Relaxed point defects in MgB9N (R-3m)

Each is one defect in a periodic cell, named by the atoms that it adds and removes. Nearby atoms may have rearranged, and its site needn't be the most stable one. Unless it was free, the lattice is the bulk crystal's, which may come from another functional.

One interstitial Mn atom (B72Mg8MnN8, charge +3, atomic moments summing to 3.6 μB), loosely relaxed in r2SCAN:
89
Lattice="-5.4778 -3.1626 6.6623 0 6.3252 6.6623 -5.4778 3.1626 -6.6623" pbc="T T T"
B -6.373 2.644 -5.315
B -4.604 2.644 -5.317
B -5.49 4.177 -5.317
B -7.36 2.074 -4.065
B -3.621 2.075 -4.061
B -5.49 5.313 -4.063
Mg -5.488 3.155 -2.936
N -5.49 3.153 -0.814
B -5.487 1.619 -0.458
B -6.819 3.923 -0.459
B -4.161 3.921 -0.459
B -9.517 0.83 0.311
B -6.973 0.82 0.3
B -4.008 0.825 0.295
B -1.463 0.827 0.313
B -8.253 3.037 0.299
B -2.731 3.038 0.297
B -6.766 5.603 0.296
B -4.211 5.602 0.298
B -5.491 7.805 0.312
N -8.232 1.571 0.642
N -2.748 1.573 0.639
N -5.489 6.319 0.64
Mn -5.497 3.153 1.055
B -6.382 -0.505 1.355
B -4.594 -0.504 1.352
B -5.489 1.012 1.372
B -9.106 4.212 1.355
B -7.347 4.227 1.371
B -3.632 4.227 1.372
B -1.87 4.209 1.351
B -8.21 5.761 1.352
B -2.767 5.763 1.351
B -7.364 -1.084 2.596
B -3.617 -1.083 2.598
B -0.884 3.649 2.598
B -10.097 3.651 2.596
B -8.223 6.896 2.596
B -2.758 6.896 2.597
Mg -8.308 1.527 2.74
Mg -2.668 1.523 2.736
Mg -5.491 6.412 2.737
B -5.491 2.074 2.765
B -6.426 3.693 2.767
B -4.554 3.694 2.761
B -8.223 -0.589 4.047
B -2.756 -0.589 4.045
Mg -5.488 -0.204 3.972
B -10.098 2.659 4.046
B -0.881 2.659 4.047
Mg -8.4 4.837 3.973
Mg -2.59 4.829 3.972
B -7.364 7.394 4.043
B -3.614 7.393 4.047
B -6.367 2.648 4.134
B -4.614 2.648 4.134
B -5.49 4.166 4.134
B -8.188 0.549 5.287
B -2.792 0.549 5.287
B -9.094 2.119 5.287
B -7.34 2.086 5.343
B -3.642 2.089 5.344
B -1.885 2.117 5.285
B -5.488 5.287 5.345
B -6.397 6.793 5.288
B -4.585 6.794 5.285
N -5.489 -0.007 6.026
N -8.227 4.736 6.026
N -2.75 4.736 6.026
B -5.488 -1.491 6.346
B -6.758 0.737 6.346
B -4.219 0.734 6.349
B -8.217 3.265 6.347
B -2.755 3.263 6.347
B -9.511 5.479 6.345
B -6.951 5.464 6.35
B -4.028 5.468 6.347
B -1.468 5.476 6.348
B -6.773 2.414 7.003
B -4.205 2.413 7.004
B -5.489 4.638 7.004
N -5.487 3.156 7.343
Mg -5.493 3.153 9.414
B -5.489 1.001 10.706
B -7.354 4.231 10.704
B -3.625 4.231 10.706
B -5.489 2.131 11.967
B -6.375 3.665 11.967
B -4.605 3.665 11.965

One interstitial Mn atom (B72Mg8MnN8, charge +1, atomic moments summing to 3.7 μB), loosely relaxed in r2SCAN:
89
Lattice="-5.4778 -3.1626 6.6623 0 6.3252 6.6623 -5.4778 3.1626 -6.6623" pbc="T T T"
B -6.372 2.646 -5.314
B -4.598 2.645 -5.314
B -5.485 4.183 -5.315
B -7.356 2.078 -4.056
B -3.609 2.069 -4.064
B -5.49 5.326 -4.066
Mg -5.47 3.166 -2.942
N -5.465 3.166 -0.887
B -5.46 1.639 -0.468
B -6.786 3.935 -0.471
B -4.173 3.913 -0.418
B -9.503 0.837 0.324
B -6.933 0.829 0.326
B -4.016 0.815 0.303
B -1.46 0.831 0.316
B -2.745 3.045 0.301
B -8.224 3.068 0.328
B -6.778 5.599 0.305
B -4.212 5.585 0.301
B -5.488 7.805 0.316
N -2.748 1.569 0.643
N -5.492 6.322 0.644
N -8.214 1.582 0.672
Mn -5.75 3.012 1.085
B -4.576 -0.554 1.338
B -3.664 4.208 1.344
B -1.882 4.215 1.349
B -2.768 5.75 1.349
B -8.246 5.803 1.337
B -6.362 -0.537 1.356
B -5.433 0.933 1.439
B -9.124 4.246 1.358
B -7.389 4.319 1.449
B -7.349 -1.105 2.597
B -3.611 -1.089 2.601
B -10.11 3.674 2.597
B -0.895 3.658 2.601
B -8.229 6.906 2.598
B -2.755 6.883 2.598
Mg -2.78 1.53 2.747
B -4.615 3.661 2.697
Mg -5.543 6.31 2.748
Mg -8.21 1.584 2.793
B -5.381 1.993 2.776
B -6.445 3.833 2.784
Mg -5.462 -0.115 3.949
Mg -8.309 4.816 3.949
Mg -2.706 4.762 3.915
B -8.217 -0.592 4.042
B -10.097 2.664 4.04
B -0.888 2.665 4.042
B -3.612 7.383 4.041
B -2.755 -0.584 4.054
B -4.612 2.647 4.128
B -6.343 2.66 4.108
B -5.488 4.162 4.134
B -7.36 7.392 4.051
B -8.194 0.554 5.288
B -2.776 0.557 5.299
B -9.093 2.11 5.288
B -7.328 2.093 5.325
B -3.64 2.097 5.34
B -1.886 2.117 5.286
B -5.479 5.282 5.341
B -6.38 6.802 5.298
B -4.586 6.793 5.285
N -5.483 -0.003 6.023
N -8.22 4.738 6.023
N -2.741 4.741 5.994
B -5.478 -1.486 6.346
B -6.767 0.737 6.345
B -8.223 3.257 6.345
B -2.755 3.269 6.335
B -9.503 5.483 6.347
B -4.023 5.465 6.335
B -1.462 5.48 6.338
B -4.208 0.743 6.355
B -6.938 5.47 6.354
B -6.781 2.41 6.99
B -4.211 2.424 6.987
B -5.484 4.627 6.988
N -5.498 3.149 7.328
Mg -5.494 3.151 9.404
B -5.491 1.006 10.71
B -7.35 4.227 10.708
B -3.622 4.233 10.708
B -5.482 2.136 11.971
B -6.366 3.669 11.97
B -4.596 3.669 11.972

One interstitial Mn atom (B72Mg8MnN8, charge -1, atomic moments summing to 1.9 μB), relaxed in r2SCAN:
89
Lattice="-5.4778 -3.1626 6.6623 0 6.3252 6.6623 -5.4778 3.1626 -6.6623" pbc="T T T"
B -6.367 2.648 -5.318
B -4.596 2.648 -5.313
B -5.482 4.183 -5.312
B -7.351 2.08 -4.062
B -3.604 2.077 -4.062
B -5.48 5.327 -4.064
Mg -5.518 3.138 -2.77
N -5.451 3.177 -0.686
B -5.455 1.671 -0.331
B -6.757 3.927 -0.332
B -4.169 3.917 -0.35
B -9.519 0.828 0.319
B -6.934 0.827 0.318
B -3.993 0.796 0.296
B -1.45 0.838 0.313
B -8.228 3.068 0.318
B -2.742 3.061 0.308
B -6.784 5.63 0.296
B -4.197 5.582 0.308
B -5.476 7.811 0.312
N -8.241 1.566 0.64
N -2.731 1.573 0.64
N -5.479 6.334 0.64
B -6.334 -0.563 1.347
B -4.555 -0.582 1.318
B -3.646 4.219 1.342
B -1.868 4.228 1.344
B -9.132 4.282 1.347
B -8.258 5.833 1.318
B -2.749 5.755 1.344
Mn -6.37 2.646 1.355
B -5.352 0.909 1.453
B -7.366 4.394 1.452
B -7.334 -1.113 2.59
B -3.603 -1.096 2.592
B -4.696 3.613 2.558
B -10.107 3.691 2.59
B -0.893 3.662 2.606
B -8.228 6.915 2.59
B -2.752 6.882 2.604
Mg -2.853 1.504 2.74
Mg -5.602 6.261 2.74
Mg -8.283 1.542 2.809
B -5.204 1.897 2.787
B -6.437 4.029 2.788
Mg -5.416 -0.082 3.934
Mg -2.851 4.678 3.87
Mg -8.256 4.838 3.934
B -8.208 -0.588 4.041
B -10.089 2.671 4.039
B -6.348 2.659 3.97
B -0.881 2.661 4.044
B -7.348 7.396 4.049
B -3.612 7.392 4.044
B -2.745 -0.577 4.051
B -4.58 2.686 4.094
B -5.439 4.175 4.095
B -8.202 0.562 5.289
B -2.742 0.564 5.301
B -9.09 2.1 5.289
B -7.312 2.102 5.278
B -3.613 2.113 5.319
B -1.855 2.097 5.303
B -5.453 5.299 5.319
B -6.358 6.829 5.301
B -4.587 6.831 5.304
N -5.469 0.002 6.017
N -8.21 4.748 6.017
N -2.726 4.75 5.953
B -5.475 -1.483 6.339
B -6.761 0.745 6.33
B -4.189 0.754 6.345
B -8.212 3.258 6.33
B -2.737 3.279 6.312
B -9.499 5.486 6.338
B -6.918 5.481 6.345
B -4.006 5.476 6.312
B -1.451 5.486 6.322
B -6.771 2.415 6.96
B -4.203 2.436 6.959
B -5.47 4.628 6.959
N -5.491 3.154 7.283
Mg -5.512 3.142 9.358
B -5.485 1.006 10.71
B -7.347 4.232 10.708
B -3.611 4.239 10.705
B -5.474 2.14 11.965
B -6.36 3.674 11.965
B -4.594 3.671 11.962

One interstitial Mn atom (B72Mg8MnN8, charge -3, atomic moments summing to 1.5 μB), relaxed in r2SCAN:
89
Lattice="-5.4778 -3.1626 6.6623 0 6.3252 6.6623 -5.4778 3.1626 -6.6623" pbc="T T T"
B -6.359 2.653 -5.315
B -4.591 2.65 -5.322
B -5.478 4.187 -5.323
B -7.34 2.086 -4.051
B -3.603 2.1 -4.062
B -5.46 5.317 -4.064
Mg -5.406 3.203 -2.793
N -5.442 3.182 -0.71
B -4.167 3.918 -0.36
B -5.468 1.695 -0.291
B -6.743 3.904 -0.292
B -9.529 0.823 0.292
B -6.942 0.832 0.308
B -3.998 0.811 0.301
B -1.445 0.842 0.31
B -8.229 3.06 0.309
B -2.734 3.067 0.299
B -6.773 5.617 0.301
B -4.187 5.585 0.299
B -5.47 7.813 0.31
N -8.258 1.557 0.581
N -2.724 1.579 0.645
N -5.471 6.337 0.645
B -4.558 -0.568 1.326
B -3.639 4.224 1.34
B -1.862 4.234 1.331
B -8.247 5.823 1.326
B -2.741 5.759 1.329
B -6.333 -0.557 1.353
B -9.127 4.281 1.353
B -5.356 0.948 1.467
B -7.336 4.37 1.466
Mn -6.477 2.584 1.56
B -4.687 3.62 2.545
B -7.339 -1.12 2.593
B -3.598 -1.096 2.586
B -10.117 3.691 2.593
B -0.902 3.692 2.609
B -8.225 6.92 2.583
B -2.731 6.861 2.607
Mg -8.39 1.48 2.776
Mg -2.86 1.533 2.765
B -5.158 1.883 2.817
B -6.429 4.076 2.822
Mg -5.581 6.239 2.766
Mg -5.452 -0.086 3.904
B -6.358 2.653 3.908
Mg -2.815 4.699 3.868
Mg -8.28 4.812 3.905
B -8.23 -0.583 4.032
B -10.095 2.649 4.03
B -0.885 2.658 4.034
B -3.616 7.39 4.033
B -2.742 -0.576 4.054
B -4.558 2.722 4.116
B -5.397 4.173 4.118
B -7.345 7.398 4.052
B -8.199 0.563 5.28
B -2.731 0.565 5.309
B -9.087 2.103 5.279
B -7.307 2.104 5.252
B -3.599 2.121 5.326
B -1.847 2.095 5.308
B -5.439 5.307 5.328
B -6.352 6.837 5.309
B -4.585 6.838 5.308
N -5.465 0.001 6.004
N -8.208 4.752 6.005
N -2.724 4.751 5.97
B -5.483 -1.488 6.326
B -6.759 0.748 6.317
B -4.179 0.754 6.347
B -8.208 3.259 6.317
B -2.728 3.274 6.325
B -9.506 5.481 6.326
B -6.913 5.489 6.348
B -4.005 5.487 6.324
B -1.45 5.486 6.33
B -6.765 2.418 6.939
B -4.193 2.436 6.966
B -5.464 4.637 6.966
N -5.485 3.157 7.278
Mg -5.678 3.045 9.351
B -5.519 1.016 10.703
B -7.355 4.197 10.7
B -3.615 4.236 10.691
B -4.604 3.665 11.944
B -5.483 2.136 11.96
B -6.367 3.669 11.959

One interstitial Mn atom (B72Mg8MnN8, charge -2, atomic moments summing to 3.8 μB), loosely relaxed in r2SCAN:
89
Lattice="-5.4778 -3.1626 6.6623 0 6.3252 6.6623 -5.4778 3.1626 -6.6623" pbc="T T T"
B -6.347 2.659 -5.317
B -4.577 2.655 -5.318
B -5.467 4.196 -5.318
B -7.335 2.089 -4.058
B -3.608 2.086 -4.047
B -5.474 5.32 -4.048
Mg -5.493 3.154 -2.754
N -5.471 3.165 -0.666
B -5.446 1.664 -0.334
B -6.76 3.936 -0.335
B -4.183 3.908 -0.337
B -9.503 0.838 0.296
B -6.904 0.811 0.277
B -3.983 0.816 0.292
B -1.434 0.848 0.306
B -8.228 3.1 0.277
B -2.734 3.068 0.305
B -6.762 5.627 0.292
B -4.188 5.584 0.305
B -5.458 7.82 0.306
N -8.21 1.583 0.551
N -2.718 1.578 0.637
N -5.469 6.343 0.637
B -4.551 -0.575 1.321
B -6.331 -0.546 1.347
B -3.643 4.221 1.345
B -1.865 4.233 1.335
B -9.115 4.277 1.347
B -8.249 5.833 1.321
B -2.745 5.756 1.334
B -5.348 0.935 1.38
B -7.341 4.386 1.381
Mn -6.739 2.433 1.797
B -7.343 -1.107 2.595
B -3.593 -1.078 2.601
B -4.688 3.618 2.555
B -10.107 3.681 2.596
B -0.895 3.703 2.606
B -8.206 6.914 2.6
B -2.717 6.861 2.604
Mg -2.816 1.511 2.746
Mg -5.577 6.29 2.746
Mg -8.637 1.337 2.841
B -5.116 1.889 2.774
B -6.4 4.112 2.775
Mg -5.451 -0.038 3.914
Mg -2.766 4.728 3.866
Mg -8.236 4.785 3.914
B -2.742 -0.559 4.045
B -6.349 2.659 3.95
B -0.897 2.684 4.029
B -7.331 7.39 4.043
B -3.6 7.366 4.029
B -8.231 -0.608 4.056
B -10.117 2.661 4.055
B -4.558 2.689 4.09
B -5.428 4.193 4.091
B -8.21 0.556 5.291
B -2.734 0.59 5.291
B -9.099 2.096 5.291
B -7.309 2.103 5.267
B -3.606 2.14 5.324
B -1.853 2.116 5.289
B -5.427 5.293 5.325
B -6.331 6.824 5.291
B -4.569 6.823 5.29
N -5.468 0.01 6.004
N -8.202 4.745 6.004
N -2.712 4.758 5.974
B -5.471 -1.476 6.328
B -6.765 0.75 6.321
B -4.193 0.771 6.33
B -8.21 3.252 6.321
B -2.731 3.285 6.325
B -9.49 5.487 6.328
B -6.906 5.469 6.329
B -3.998 5.477 6.324
B -1.435 5.494 6.33
B -6.771 2.415 6.952
B -4.194 2.444 6.968
B -5.459 4.631 6.967
N -5.487 3.156 7.296
Mg -5.637 3.069 9.373
B -5.505 1.033 10.699
B -7.334 4.201 10.697
B -3.596 4.247 10.703
B -4.586 3.676 11.949
B -5.465 2.148 11.961
B -6.348 3.677 11.96

One interstitial Mn atom (B72Mg8MnN8, atomic moments summing to 0.9 μB), relaxed in r2SCAN:
89
Lattice="-5.4778 -3.1626 6.6623 0 6.3252 6.6623 -5.4778 3.1626 -6.6623" pbc="T T T"
B -6.355 2.655 -5.316
B -4.583 2.653 -5.306
B -5.471 4.192 -5.305
B -7.343 2.084 -4.065
B -3.598 2.074 -4.054
B -5.48 5.334 -4.056
Mg -5.544 3.123 -2.744
N -5.468 3.167 -0.657
B -5.442 1.672 -0.303
B -6.75 3.936 -0.303
B -4.179 3.911 -0.34
B -9.499 0.839 0.339
B -6.921 0.806 0.295
B -3.98 0.805 0.293
B -1.438 0.843 0.312
B -8.24 3.088 0.295
B -2.738 3.061 0.305
B -6.77 5.637 0.294
B -4.195 5.584 0.305
B -5.465 7.818 0.311
N -8.195 1.592 0.621
N -2.72 1.575 0.639
N -5.473 6.343 0.639
B -6.334 -0.565 1.34
B -4.552 -0.588 1.322
B -3.642 4.222 1.336
B -1.864 4.231 1.335
B -9.133 4.283 1.34
B -8.262 5.84 1.321
B -2.744 5.757 1.334
B -5.343 0.905 1.418
B -7.365 4.408 1.42
Mn -6.562 2.537 1.579
B -4.702 3.61 2.527
B -7.333 -1.116 2.588
B -3.597 -1.088 2.605
B -10.11 3.694 2.588
B -0.891 3.67 2.6
B -8.219 6.917 2.602
B -2.744 6.88 2.598
Mg -2.805 1.526 2.733
Mg -5.558 6.292 2.732
Mg -8.425 1.46 2.843
B -5.202 1.897 2.755
B -6.437 4.033 2.759
Mg -5.459 -0.108 3.934
B -6.389 2.635 3.908
Mg -2.847 4.68 3.871
Mg -8.302 4.815 3.933
B -10.104 2.675 4.049
B -0.887 2.68 4.044
B -3.598 7.377 4.044
B -8.212 -0.602 4.051
B -2.729 -0.569 4.056
B -4.596 2.67 4.073
B -5.461 4.168 4.075
B -7.334 7.407 4.054
B -8.213 0.553 5.291
B -2.724 0.577 5.307
B -9.103 2.095 5.291
B -7.326 2.094 5.256
B -3.613 2.127 5.311
B -1.857 2.116 5.298
B -5.44 5.292 5.312
B -6.338 6.837 5.307
B -4.572 6.819 5.298
N -5.467 0.007 6.009
N -8.203 4.747 6.008
N -2.714 4.757 5.957
B -5.462 -1.474 6.344
B -6.761 0.748 6.319
B -4.197 0.767 6.334
B -8.209 3.257 6.319
B -2.733 3.287 6.313
B -9.484 5.492 6.343
B -6.91 5.467 6.333
B -3.996 5.476 6.313
B -1.438 5.493 6.324
B -6.769 2.415 6.946
B -4.206 2.44 6.954
B -5.467 4.623 6.955
N -5.491 3.154 7.277
Mg -5.519 3.138 9.353
B -5.478 1.018 10.711
B -7.333 4.232 10.709
B -3.597 4.247 10.716
B -5.458 2.151 11.968
B -6.342 3.682 11.967
B -4.574 3.683 11.974

One interstitial Mn atom (B72Mg8MnN8, charge +2, atomic moments summing to 4.4 μB), loosely relaxed in r2SCAN:
89
Lattice="-5.4778 -3.1626 6.6623 0 6.3252 6.6623 -5.4778 3.1626 -6.6623" pbc="T T T"
B -6.375 2.643 -5.313
B -4.603 2.643 -5.315
B -5.49 4.179 -5.315
B -7.364 2.072 -4.063
B -3.616 2.072 -4.061
B -5.49 5.319 -4.063
Mg -5.486 3.157 -2.95
N -5.485 3.157 -0.891
B -5.485 1.619 -0.463
B -6.818 3.926 -0.465
B -4.16 3.921 -0.454
B -9.514 0.831 0.315
B -6.96 0.823 0.304
B -4.018 0.825 0.299
B -1.465 0.829 0.316
B -8.244 3.046 0.303
B -2.738 3.046 0.301
B -6.771 5.593 0.3
B -4.207 5.592 0.302
B -5.491 7.802 0.316
N -8.229 1.573 0.649
N -2.751 1.574 0.645
N -5.489 6.316 0.646
Mn -5.51 3.145 1.041
B -6.378 -0.516 1.354
B -4.599 -0.515 1.352
B -5.488 0.994 1.374
B -9.113 4.221 1.355
B -7.361 4.237 1.375
B -3.623 4.232 1.37
B -1.867 4.218 1.352
B -8.223 5.762 1.352
B -2.758 5.761 1.352
B -7.359 -1.089 2.596
B -3.621 -1.088 2.599
B -10.1 3.658 2.596
B -0.883 3.656 2.599
B -8.23 6.895 2.597
B -2.752 6.893 2.597
Mg -2.706 1.545 2.748
Mg -5.491 6.369 2.748
Mg -8.27 1.548 2.753
B -5.489 2.08 2.773
B -6.42 3.693 2.775
B -4.564 3.689 2.762
B -8.219 -0.589 4.045
B -2.759 -0.589 4.045
Mg -5.488 -0.156 3.959
B -10.096 2.662 4.044
B -0.882 2.662 4.046
Mg -8.357 4.812 3.96
Mg -2.633 4.804 3.957
B -7.365 7.391 4.043
B -3.612 7.39 4.046
B -6.36 2.651 4.149
B -4.615 2.653 4.145
B -5.487 4.161 4.147
B -8.189 0.553 5.287
B -2.79 0.554 5.287
B -9.091 2.116 5.287
B -7.337 2.088 5.343
B -3.642 2.089 5.345
B -1.889 2.116 5.284
B -5.488 5.285 5.346
B -6.391 6.792 5.287
B -4.588 6.791 5.284
N -5.489 -0.006 6.023
N -8.226 4.736 6.023
N -2.75 4.736 6.022
B -5.487 -1.49 6.346
B -6.762 0.737 6.349
B -8.22 3.261 6.349
B -2.755 3.262 6.35
B -9.51 5.479 6.346
B -4.029 5.469 6.349
B -1.468 5.476 6.348
B -4.216 0.735 6.351
B -6.948 5.467 6.351
B -6.772 2.414 6.998
B -4.207 2.414 7
B -5.49 4.636 7
N -5.49 3.154 7.338
Mg -5.493 3.152 9.41
B -5.489 1.003 10.708
B -7.352 4.23 10.706
B -3.626 4.23 10.708
B -5.489 2.131 11.971
B -6.374 3.665 11.97
B -4.605 3.665 11.968
